Relaxed structures from a DFT study of Mo((CH3)3CN)2(N(CH3)2)2 adsorbed on Mo(110) precovered with 2.3 (CH3)3CN per nm²

They can include metastable forms and reference structures, such as a clean host or a free molecule. Learned potentials proposed many of the starting structures, and made any amorphous part.

A slab (C28H66Mo101N8), relaxed in rev-vdW-DF2 with the first 50 atoms held:
203
Lattice="13.6343 0 0 -4.5448 12.8545 0 0 0 30" pbc="T T F"
Mo 0 0 6
Mo 2.727 0 6
Mo 5.454 0 6
Mo 8.181 0 6
Mo 10.907 0 6
Mo -0.909 2.571 6
Mo 1.818 2.571 6
Mo 4.545 2.571 6
Mo 7.272 2.571 6
Mo 9.998 2.571 6
Mo -1.818 5.142 6
Mo 0.909 5.142 6
Mo 3.636 5.142 6
Mo 6.363 5.142 6
Mo 9.089 5.142 6
Mo -2.727 7.713 6
Mo 0 7.713 6
Mo 2.727 7.713 6
Mo 5.454 7.713 6
Mo 8.181 7.713 6
Mo -3.636 10.284 6
Mo -0.909 10.284 6
Mo 1.818 10.284 6
Mo 4.545 10.284 6
Mo 7.272 10.284 6
Mo 0.909 1.286 8.226
Mo 3.636 1.286 8.226
Mo 6.363 1.286 8.226
Mo 9.089 1.286 8.226
Mo 11.816 1.286 8.226
Mo 0 3.856 8.226
Mo 2.727 3.856 8.226
Mo 5.454 3.856 8.226
Mo 8.181 3.856 8.226
Mo 10.907 3.856 8.226
Mo -0.909 6.427 8.226
Mo 1.818 6.427 8.226
Mo 4.545 6.427 8.226
Mo 7.272 6.427 8.226
Mo 9.999 6.427 8.226
Mo -1.818 8.998 8.226
Mo 0.909 8.998 8.226
Mo 3.636 8.998 8.226
Mo 6.363 8.998 8.226
Mo 9.089 8.998 8.226
Mo -2.727 11.569 8.226
Mo 0 11.569 8.226
Mo 2.727 11.569 8.226
Mo 5.454 11.569 8.226
Mo 8.181 11.569 8.226
Mo 8.178 0.002 10.434
Mo 9.997 2.588 10.43
Mo 12.727 2.556 10.412
Mo 9.057 5.128 10.412
Mo 2.741 7.716 10.406
Mo 8.201 7.715 10.418
Mo -3.632 10.278 10.432
Mo -0.911 10.317 10.409
Mo 1.805 10.272 10.426
Mo 4.517 10.29 10.449
Mo 2.736 0.002 10.485
Mo 10.895 0.02 10.468
Mo 4.588 2.535 10.458
Mo 7.281 2.544 10.504
Mo 1.828 2.564 10.482
Mo 0.901 5.147 10.488
Mo 3.643 5.13 10.477
Mo 6.363 5.13 10.47
Mo -1.814 5.155 10.476
Mo -2.725 7.714 10.453
Mo -0.014 7.704 10.473
Mo 5.465 7.712 10.452
Mo 7.254 10.301 10.482
Mo -4.538 12.847 10.464
Mo 0.938 12.853 10.501
Mo 10.925 3.908 12.488
Mo 0.877 8.96 12.48
Mo 6.397 8.968 12.542
Mo 11.883 1.299 12.558
Mo 0.879 1.36 12.626
Mo 2.824 3.787 12.599
Mo 8.187 3.826 12.599
Mo 1.759 6.402 12.64
Mo 4.48 6.417 12.595
Mo 7.268 6.42 12.632
Mo 9.952 6.4 12.601
Mo 3.672 8.928 12.562
Mo -1.825 9.049 12.602
Mo 9.081 8.98 12.572
Mo 8.211 11.536 12.608
Mo 0.033 11.562 12.582
Mo 3.679 1.263 12.741
Mo 9.089 1.311 12.69
Mo 5.478 3.792 12.72
Mo 0.002 3.918 12.652
Mo 2.737 11.537 12.675
Mo -2.698 11.608 12.659
Mo -0.976 6.47 12.776
Mo 5.456 11.578 12.885
Mo 6.398 1.186 13.337
N 5.892 5.555 13.907
N -2.569 7.597 13.909
N 2.14 0.36 13.979
N 0.426 5.496 14.048
H 0.7 9.917 14.529
H 8.081 10.551 14.544
H 11.468 2.603 14.635
H 2.717 8.725 14.572
H 11.453 0.787 14.797
N 9.552 1.696 14.826
H 9.477 3.814 14.83
H 2.777 4.718 14.761
N 2.615 10.839 14.786
Mo 3.857 12.676 14.805
H 1.638 3.321 14.906
H 4.313 9.597 14.856
N 5.57 11.59 14.896
H 0.691 11.667 15.014
H 8.126 12.331 14.97
C 10.969 1.724 15.129
C 3.244 9.573 15.111
H 7.914 2.97 15.195
H 4.376 3.941 15.228
H 3.758 6.481 15.215
H 8.774 8.285 15.175
H 9.961 9.619 15.244
C 1.221 10.706 15.151
H 0.427 1.757 15.315
H 3.326 2.304 15.341
C 9.001 2.941 15.347
H 6.442 9.061 15.298
N 6.756 0.86 15.354
C 1.983 4.251 15.385
C 5.735 5.594 15.385
H 9.503 6.016 15.448
H 5.072 7.646 15.443
C 10.848 7.68 15.379
C 7.943 11.317 15.355
C 2.202 0.461 15.471
H 4.34 0.883 15.508
C 0.826 5.231 15.472
H 1.722 7.228 15.525
H 11.195 5.546 15.552
H -0.651 7.702 15.621
H 6.004 3.472 15.659
H -0.777 3.772 15.728
C 4.707 6.662 15.744
H 7.444 6.881 15.746
C 9.703 8.638 15.66
H -1.223 11.47 15.738
C 3.395 1.334 15.84
C 5.24 4.237 15.828
H -1.403 9.295 15.751
H -2.977 11.271 15.802
H 7.793 5.139 15.884
C 10.469 6.292 15.887
C 6.536 11.141 15.919
C -1.518 8.235 16.019
C 0.914 1.095 16.051
C 7.047 5.916 16.09
H 8.706 11.096 16.111
C -2.153 11.932 16.091
H 11.188 1.847 16.212
C 1.328 6.482 16.229
H 3.144 9.304 16.185
C 6.369 9.65 16.232
H 1.068 10.35 16.188
H 0.184 0.336 16.349
C -0.266 4.552 16.312
H 9.219 3.08 16.43
H 2.414 4.015 16.369
H -1.003 5.27 16.679
H 9.514 8.743 16.743
H 5.407 9.445 16.72
H 4.509 6.666 16.83
H 0.541 6.95 16.828
C 6.743 0.811 16.884
H 3.436 1.505 16.929
H 1.151 1.694 16.944
H 4.95 4.248 16.889
H 2.135 6.203 16.922
H 7.171 9.311 16.906
H 3.916 12.27 16.93
H 10.38 6.266 16.987
H 0.274 12.557 17.048
H -1.542 8.148 17.118
H 11.004 0.109 17.171
H 8.913 1.156 17.21
H 0.194 4.074 17.192
H 6.895 5.969 17.181
H -2.124 11.996 17.192
H 7.047 2.956 17.303
C 6.458 11.874 17.276
C 8.144 0.393 17.367
H 1.721 11.597 17.433
H 5.368 2.388 17.525
C 1.265 12.591 17.499
C 6.422 2.116 17.624
H 5.569 11.57 17.844
H 7.334 11.593 17.881
H 8.11 0.17 18.446
H 1.139 12.816 18.569
H 6.622 1.947 18.695

A slab (C28H66Mo101N8), relaxed in rev-vdW-DF2 with the first 50 atoms held:
203
Lattice="13.6343 0 0 -4.5448 12.8545 0 0 0 30" pbc="T T F"
Mo 0 0 6
Mo 2.727 0 6
Mo 5.454 0 6
Mo 8.181 0 6
Mo 10.907 0 6
Mo -0.909 2.571 6
Mo 1.818 2.571 6
Mo 4.545 2.571 6
Mo 7.272 2.571 6
Mo 9.998 2.571 6
Mo -1.818 5.142 6
Mo 0.909 5.142 6
Mo 3.636 5.142 6
Mo 6.363 5.142 6
Mo 9.089 5.142 6
Mo -2.727 7.713 6
Mo 0 7.713 6
Mo 2.727 7.713 6
Mo 5.454 7.713 6
Mo 8.181 7.713 6
Mo -3.636 10.284 6
Mo -0.909 10.284 6
Mo 1.818 10.284 6
Mo 4.545 10.284 6
Mo 7.272 10.284 6
Mo 0.909 1.286 8.226
Mo 3.636 1.286 8.226
Mo 6.363 1.286 8.226
Mo 9.089 1.286 8.226
Mo 11.816 1.286 8.226
Mo 0 3.856 8.226
Mo 2.727 3.856 8.226
Mo 5.454 3.856 8.226
Mo 8.181 3.856 8.226
Mo 10.907 3.856 8.226
Mo -0.909 6.427 8.226
Mo 1.818 6.427 8.226
Mo 4.545 6.427 8.226
Mo 7.272 6.427 8.226
Mo 9.999 6.427 8.226
Mo -1.818 8.998 8.226
Mo 0.909 8.998 8.226
Mo 3.636 8.998 8.226
Mo 6.363 8.998 8.226
Mo 9.089 8.998 8.226
Mo -2.727 11.569 8.226
Mo 0 11.569 8.226
Mo 2.727 11.569 8.226
Mo 5.454 11.569 8.226
Mo 8.181 11.569 8.226
Mo 8.188 0.016 10.44
Mo 4.555 2.596 10.414
Mo 7.276 2.575 10.446
Mo 12.717 2.585 10.394
Mo -0.005 7.707 10.434
Mo 2.713 7.735 10.438
Mo 4.52 10.287 10.432
Mo 9.978 10.271 10.42
Mo 5.458 0.003 10.475
Mo 13.632 0 10.481
Mo 1.817 2.577 10.479
Mo 10.014 2.576 10.47
Mo 0.911 5.147 10.47
Mo 6.368 5.147 10.452
Mo 11.795 5.149 10.475
Mo 3.623 5.156 10.467
Mo 9.069 5.169 10.481
Mo 5.468 7.704 10.456
Mo 8.202 7.691 10.465
Mo 10.898 7.713 10.455
Mo -0.915 10.279 10.477
Mo 1.818 10.286 10.479
Mo 7.26 10.282 10.467
Mo -1.805 12.849 10.47
Mo 6.363 12.849 10.468
Mo -0.941 6.496 12.518
Mo 4.478 6.48 12.527
Mo 6.359 9.012 12.543
Mo 0.827 1.345 12.585
Mo 3.631 1.292 12.633
Mo 6.366 1.268 12.571
Mo 9.014 1.323 12.605
Mo 2.747 3.808 12.639
Mo 5.441 3.854 12.563
Mo 8.209 3.851 12.581
Mo 10.931 3.851 12.59
Mo -1.82 9.013 12.56
Mo 3.665 9.001 12.626
Mo 9.081 9.013 12.593
Mo 5.454 11.591 12.613
Mo 11.825 1.314 12.656
Mo -0.007 3.859 12.671
Mo 1.787 6.404 12.661
Mo 0.932 9.013 12.657
Mo -2.758 11.568 12.652
Mo -0.039 11.585 12.676
Mo 2.719 11.577 12.665
Mo 8.224 11.55 12.657
Mo 7.283 6.366 12.819
Mo 9.907 6.483 12.873
N -1.41 12.573 13.949
N 6.84 12.558 13.919
N 1.395 4.755 13.983
N 2.326 9.944 13.969
H 4.929 4.692 14.549
H 0.984 0.877 14.912
H 6.588 3.984 14.871
N 6.493 6.113 14.889
H 4.611 7.109 14.894
H -1.449 5.219 14.97
N 10.444 6.414 15.014
H -1.547 7.776 15.012
H 9.141 0.493 15.094
C 5.892 4.795 15.135
H 2.351 1.993 15.242
H 10.667 4.305 15.156
H 1.561 7 15.316
H 6.016 8.13 15.314
H 0.135 10.478 15.343
H 5.439 10.751 15.259
H 2.096 12.253 15.333
H -0.364 3.457 15.386
C 5.585 7.128 15.439
H 10.498 8.51 15.357
C 6.618 12.573 15.389
C -1.678 12.756 15.401
C 1.881 1.049 15.547
H 10.363 1.727 15.505
C 1.338 4.864 15.48
C 11.196 5.231 15.454
C -2.515 7.624 15.537
C 2.243 10.07 15.458
H -3.241 11.242 15.477
H 4.636 1.141 15.65
H -0.114 6.496 15.556
H 0.497 8.775 15.639
C 10.036 0.696 15.715
H 3.2 3.73 15.716
Mo 8.437 6.259 15.702
H 7.137 10.48 15.652
H 3.719 11.636 15.681
H 12.678 1.21 15.811
H 3.383 5.499 15.801
C 0.918 6.284 15.849
C 6.284 11.15 15.844
H 2.967 8.052 15.879
H 4.229 9.302 15.873
C 0.805 9.799 15.89
H -1.647 10.624 15.937
C 2.657 11.482 15.886
H 8.711 12.377 15.921
H 8.015 2.3 15.961
C -2.307 11.495 16.008
C 12.412 0.191 16.129
C 0.361 3.848 16.12
C 2.734 4.659 16.076
C 4.131 0.309 16.171
H 5.596 4.674 16.194
C 3.191 9.087 16.15
H 0.293 12.338 16.268
H 0.895 2.992 16.538
H 5.377 6.942 16.511
H 1.525 1.128 16.586
H 11.324 5.221 16.554
H -2.318 7.526 16.623
N 8.374 4.785 16.667
H 9.737 0.623 16.772
H 6.469 2.647 16.765
N 8.378 7.669 16.77
C 7.543 2.492 16.934
H -0.199 4.316 16.943
H 1.016 6.459 16.935
H 6.026 11.123 16.916
H 0.671 9.956 16.974
H 2.491 11.628 16.967
H -2.543 11.669 17.07
H 12.231 0.199 17.218
H 3.858 0.644 17.186
H 2.67 4.617 17.177
H 3.1 9.186 17.245
H 8.487 10.313 17.243
H 10.239 3.017 17.429
H 7.654 1.598 17.568
C 8.176 3.719 17.627
H 10.079 9.613 17.614
H 6.345 8.97 17.92
C 9.039 9.693 17.958
C 8.415 8.295 18.08
C 9.554 3.359 18.216
H 6.279 4.532 18.342
C 6.975 8.394 18.613
H 9.998 4.236 18.709
H 6.538 7.391 18.729
H 10.317 7.415 18.684
C 7.232 4.17 18.757
H 9.038 10.199 18.937
H 9.447 2.554 18.959
C 9.277 7.46 19.042
H 8.897 6.435 19.114
H 7.015 3.317 19.419
H 7.672 4.971 19.363
H 6.967 8.897 19.592
H 9.276 7.912 20.046

A slab (C28H66Mo101N8), relaxed in rev-vdW-DF2 with the first 50 atoms held:
203
Lattice="13.6343 0 0 -4.5448 12.8545 0 0 0 30" pbc="T T F"
Mo 0 0 6
Mo 2.727 0 6
Mo 5.454 0 6
Mo 8.181 0 6
Mo 10.907 0 6
Mo -0.909 2.571 6
Mo 1.818 2.571 6
Mo 4.545 2.571 6
Mo 7.272 2.571 6
Mo 9.998 2.571 6
Mo -1.818 5.142 6
Mo 0.909 5.142 6
Mo 3.636 5.142 6
Mo 6.363 5.142 6
Mo 9.089 5.142 6
Mo -2.727 7.713 6
Mo 0 7.713 6
Mo 2.727 7.713 6
Mo 5.454 7.713 6
Mo 8.181 7.713 6
Mo -3.636 10.284 6
Mo -0.909 10.284 6
Mo 1.818 10.284 6
Mo 4.545 10.284 6
Mo 7.272 10.284 6
Mo 0.909 1.286 8.226
Mo 3.636 1.286 8.226
Mo 6.363 1.286 8.226
Mo 9.089 1.286 8.226
Mo 11.816 1.286 8.226
Mo 0 3.856 8.226
Mo 2.727 3.856 8.226
Mo 5.454 3.856 8.226
Mo 8.181 3.856 8.226
Mo 10.907 3.856 8.226
Mo -0.909 6.427 8.226
Mo 1.818 6.427 8.226
Mo 4.545 6.427 8.226
Mo 7.272 6.427 8.226
Mo 9.999 6.427 8.226
Mo -1.818 8.998 8.226
Mo 0.909 8.998 8.226
Mo 3.636 8.998 8.226
Mo 6.363 8.998 8.226
Mo 9.089 8.998 8.226
Mo -2.727 11.569 8.226
Mo 0 11.569 8.226
Mo 2.727 11.569 8.226
Mo 5.454 11.569 8.226
Mo 8.181 11.569 8.226
Mo -0.892 2.584 10.424
Mo 0.91 5.139 10.437
Mo 6.365 5.119 10.441
Mo 9.101 5.149 10.433
Mo 2.728 7.704 10.447
Mo -3.634 10.286 10.4
Mo 1.821 10.28 10.423
Mo 4.546 10.262 10.413
Mo 0.894 12.85 10.438
Mo 2.732 0.007 10.477
Mo 8.172 0.001 10.472
Mo 10.889 0.007 10.478
Mo 13.625 0 10.475
Mo 1.808 2.595 10.486
Mo 4.542 2.581 10.451
Mo 7.267 2.574 10.474
Mo 10.002 2.573 10.483
Mo -1.79 5.122 10.469
Mo 3.612 5.16 10.474
Mo -2.722 7.722 10.461
Mo 0.026 7.692 10.474
Mo 5.474 7.695 10.465
Mo 8.185 7.707 10.469
Mo -0.917 10.283 10.456
Mo 7.275 10.273 10.477
Mo 3.669 9.042 12.504
Mo 0.782 1.332 12.585
Mo 6.391 1.293 12.648
Mo 2.701 3.836 12.61
Mo 10.897 3.84 12.569
Mo 5.405 3.863 12.625
Mo 8.171 3.885 12.638
Mo -0.86 6.428 12.598
Mo 4.598 6.417 12.583
Mo 10.059 6.394 12.557
Mo -1.827 8.987 12.577
Mo 0.907 9.014 12.556
Mo 6.354 9.039 12.64
Mo 5.453 11.538 12.626
Mo 8.287 11.516 12.597
Mo 0.058 11.551 12.608
Mo 2.713 11.604 12.556
Mo 9.087 1.244 12.694
Mo 11.774 1.225 12.665
Mo 3.597 1.272 12.656
Mo 7.315 6.454 12.657
Mo 9.12 9.012 12.669
Mo -2.714 11.547 12.654
Mo 0.01 3.853 12.819
Mo 1.823 6.463 12.786
N 6.788 2.92 13.928
N -1.302 12.459 13.917
N 10.422 0.253 14.016
N 7.745 8.053 13.961
H 4.359 7.177 14.63
H 11.145 3.34 14.793
N 2.284 6.804 14.938
H 7.384 11.151 14.871
N -0.419 3.785 15.009
H 3.894 5.435 15.021
H 2.773 8.877 14.994
H 12.9 1.699 15.117
H 8.604 4.416 15.131
H 11.543 5.094 15.054
H 1.021 8.496 15.129
H 4.863 10.778 15.089
C 3.68 6.488 15.23
H 0.961 2.225 15.313
H 9.088 2.732 15.341
C 11.815 4.068 15.337
H 0.074 10.613 15.278
H 3.875 1.616 15.445
C 6.955 3.014 15.407
H 5.992 4.96 15.441
C 7.919 8.098 15.446
C 2.031 8.168 15.425
H 9.976 8.716 15.382
H 8.854 10.08 15.412
H 0.961 12.146 15.405
C -1.221 12.352 15.4
C 5.955 12.652 15.449
H 9.288 6.42 15.49
H -2.434 10.558 15.476
H 8.137 12.645 15.525
H 7.442 0.92 15.604
C -0.078 2.468 15.567
Mo 0.932 5.312 15.639
H 6.156 9.366 15.636
C 7.296 11.948 15.64
H -3.356 12.073 15.648
H 3.835 12.121 15.607
C 8.379 3.494 15.688
H 7.573 5.991 15.73
H 4.899 3.606 15.797
H -1.776 8.098 15.758
C 9.029 9.078 15.81
C 0.073 11.605 15.762
C 4.82 11.657 15.756
H 5.74 1.295 15.919
C -2.419 11.562 15.922
C 3.315 0.88 16.045
C 5.917 3.993 15.96
C 8.341 6.732 15.965
H 5.878 7.659 16.036
H 2.292 1.261 16.148
C 6.762 1.65 16.062
C 6.597 8.484 16.114
H 11.055 1.766 16.24
H 3.937 6.705 16.284
H 11.61 3.917 16.415
C 10.413 0.918 16.495
H 2.114 8.221 16.53
H 9.388 1.272 16.627
N -0.116 6.323 16.614
H -0.512 9.06 16.559
H 7.37 11.467 16.628
H -0.201 2.45 16.669
C -1.359 8.388 16.735
H 8.549 3.682 16.763
N 1.971 4.432 16.789
H 4.892 11.307 16.8
H 9.146 9.147 16.906
H 0.154 11.467 16.854
H 3.761 0.829 17.048
H 6.067 4.156 17.041
H -2.379 11.465 17.021
H 6.966 1.702 17.145
H 10.862 6.082 17.141
H 8.484 6.754 17.058
H 6.754 8.704 17.183
H -2.116 8.938 17.312
H 10.75 0.521 17.466
C -0.902 7.149 17.508
H 4.089 3.119 17.845
C -2.126 6.347 17.986
C 2.279 4.288 18.213
H 3.987 5.642 18.209
H 2.66 2.148 18.285
H 2.418 6.459 18.445
H 0.822 8.152 18.401
C 3.194 3.085 18.477
H -1.822 5.423 18.5
H 0.519 3.11 18.714
C 3.001 5.563 18.689
H 10.923 6.96 18.689
C -0.083 7.618 18.725
H 0.257 4.865 18.8
C 0.977 4.068 19.003
H -0.694 8.317 19.317
H 0.213 6.787 19.377
H 3.51 3.087 19.532
H 3.154 5.526 19.779
H 1.186 4.035 20.084

A slab (C28H66Mo101N8), relaxed in rev-vdW-DF2 with the first 50 atoms held:
203
Lattice="13.6343 0 0 -4.5448 12.8545 0 0 0 30" pbc="T T F"
Mo 0 0 6
Mo 2.727 0 6
Mo 5.454 0 6
Mo 8.181 0 6
Mo 10.907 0 6
Mo -0.909 2.571 6
Mo 1.818 2.571 6
Mo 4.545 2.571 6
Mo 7.272 2.571 6
Mo 9.998 2.571 6
Mo -1.818 5.142 6
Mo 0.909 5.142 6
Mo 3.636 5.142 6
Mo 6.363 5.142 6
Mo 9.089 5.142 6
Mo -2.727 7.713 6
Mo 0 7.713 6
Mo 2.727 7.713 6
Mo 5.454 7.713 6
Mo 8.181 7.713 6
Mo -3.636 10.284 6
Mo -0.909 10.284 6
Mo 1.818 10.284 6
Mo 4.545 10.284 6
Mo 7.272 10.284 6
Mo 0.909 1.286 8.226
Mo 3.636 1.286 8.226
Mo 6.363 1.286 8.226
Mo 9.089 1.286 8.226
Mo 11.816 1.286 8.226
Mo 0 3.856 8.226
Mo 2.727 3.856 8.226
Mo 5.454 3.856 8.226
Mo 8.181 3.856 8.226
Mo 10.907 3.856 8.226
Mo -0.909 6.427 8.226
Mo 1.818 6.427 8.226
Mo 4.545 6.427 8.226
Mo 7.272 6.427 8.226
Mo 9.999 6.427 8.226
Mo -1.818 8.998 8.226
Mo 0.909 8.998 8.226
Mo 3.636 8.998 8.226
Mo 6.363 8.998 8.226
Mo 9.089 8.998 8.226
Mo -2.727 11.569 8.226
Mo 0 11.569 8.226
Mo 2.727 11.569 8.226
Mo 5.454 11.569 8.226
Mo 8.181 11.569 8.226
Mo -0.892 2.584 10.424
Mo 0.91 5.138 10.437
Mo 6.365 5.119 10.441
Mo 9.101 5.149 10.434
Mo 2.728 7.704 10.447
Mo -3.634 10.286 10.4
Mo 1.821 10.28 10.423
Mo 4.546 10.262 10.413
Mo 0.894 12.851 10.439
Mo 2.732 0.007 10.478
Mo 8.171 0.001 10.472
Mo 10.889 0.007 10.479
Mo 13.625 0 10.475
Mo 1.808 2.595 10.486
Mo 4.541 2.581 10.452
Mo 7.267 2.574 10.474
Mo 10.002 2.573 10.483
Mo -1.79 5.122 10.469
Mo 3.612 5.16 10.473
Mo -2.722 7.722 10.461
Mo 0.026 7.692 10.474
Mo 5.474 7.695 10.465
Mo 8.185 7.707 10.469
Mo -0.917 10.283 10.456
Mo 7.275 10.273 10.477
Mo 3.67 9.043 12.502
Mo 0.782 1.332 12.585
Mo 6.392 1.294 12.648
Mo 2.701 3.837 12.611
Mo 10.897 3.839 12.569
Mo 5.404 3.864 12.624
Mo 8.171 3.885 12.637
Mo -0.861 6.428 12.597
Mo 4.599 6.418 12.583
Mo 10.059 6.394 12.557
Mo -1.827 8.987 12.576
Mo 0.906 9.014 12.557
Mo 6.356 9.039 12.64
Mo 5.454 11.538 12.626
Mo 8.287 11.516 12.596
Mo 0.058 11.551 12.609
Mo 2.713 11.605 12.557
Mo 9.087 1.244 12.694
Mo 11.774 1.225 12.666
Mo 3.597 1.271 12.657
Mo 7.315 6.453 12.658
Mo 9.121 9.013 12.669
Mo -2.713 11.547 12.654
Mo 0.01 3.853 12.819
Mo 1.824 6.462 12.784
N 6.786 2.923 13.927
N -1.299 12.459 13.92
N 10.42 0.252 14.017
N 7.748 8.049 13.961
H 4.355 7.196 14.624
H 11.148 3.345 14.795
N 2.283 6.811 14.934
H 7.376 11.15 14.877
N -0.415 3.786 15.009
H 3.901 5.453 15.024
H 2.757 8.888 14.985
H 12.905 1.699 15.119
H 8.607 4.414 15.132
H 11.55 5.097 15.059
H 1.006 8.494 15.118
H 4.859 10.777 15.095
C 3.68 6.506 15.227
H 0.966 2.227 15.315
H 9.081 2.727 15.341
C 11.82 4.07 15.339
H 0.087 10.614 15.276
C 6.949 3.022 15.405
H 6 4.974 15.428
C 7.923 8.098 15.446
C 2.019 8.174 15.417
H 9.974 8.731 15.377
H 8.845 10.087 15.4
H 0.961 12.153 15.418
C -1.222 12.341 15.403
H 3.839 1.616 15.47
H 9.306 6.43 15.493
H -2.417 10.534 15.46
H 8.131 12.642 15.531
C 5.949 12.653 15.451
H 7.422 0.924 15.617
C -0.073 2.469 15.568
Mo 0.94 5.311 15.637
H 6.149 9.352 15.63
C 7.289 11.946 15.645
H -3.356 12.038 15.637
H 3.829 12.125 15.599
C 8.376 3.492 15.688
H 7.595 5.99 15.746
H 4.897 3.629 15.788
H -1.807 8.057 15.765
C 9.026 9.088 15.804
C 0.075 11.603 15.766
C 4.813 11.66 15.757
H 5.718 1.314 15.913
C -2.415 11.535 15.912
C 5.917 4.011 15.952
C 8.358 6.739 15.971
H 5.888 7.644 16.04
C 3.294 0.863 16.062
C 6.742 1.662 16.065
C 6.598 8.476 16.113
H 2.265 1.224 16.175
H 11.047 1.77 16.237
H 3.935 6.729 16.281
H 11.616 3.918 16.418
C 10.408 0.921 16.495
H 2.099 8.232 16.522
H -0.541 9.044 16.53
H 9.381 1.272 16.629
N -0.108 6.317 16.617
H 7.358 11.466 16.634
H -0.197 2.453 16.67
C -1.378 8.365 16.731
H 8.547 3.679 16.763
N 1.987 4.435 16.784
H 4.878 11.316 16.803
H 9.144 9.165 16.899
H 0.152 11.457 16.857
H 6.066 4.178 17.032
H -2.38 11.43 17.011
H 3.744 0.808 17.063
H 8.507 6.77 17.063
H 6.935 1.717 17.15
H 10.875 6.053 17.177
H 6.754 8.704 17.181
H -2.132 8.914 17.312
H 10.748 0.527 17.466
C -0.895 7.141 17.511
H 4.106 3.12 17.832
C -2.104 6.33 18.012
C 2.301 4.295 18.207
H 4.009 5.649 18.192
H 2.678 2.155 18.288
H 2.441 6.467 18.433
H 0.827 8.172 18.374
C 3.216 3.092 18.471
H -1.784 5.413 18.527
H 0.538 3.124 18.714
C 3.025 5.571 18.677
H 10.949 6.942 18.718
C -0.067 7.631 18.714
H 0.286 4.881 18.807
C 1.003 4.079 19.003
H -0.679 8.329 19.307
H 0.246 6.81 19.37
H 3.54 3.1 19.524
H 3.182 5.537 19.766
H 1.217 4.042 20.083
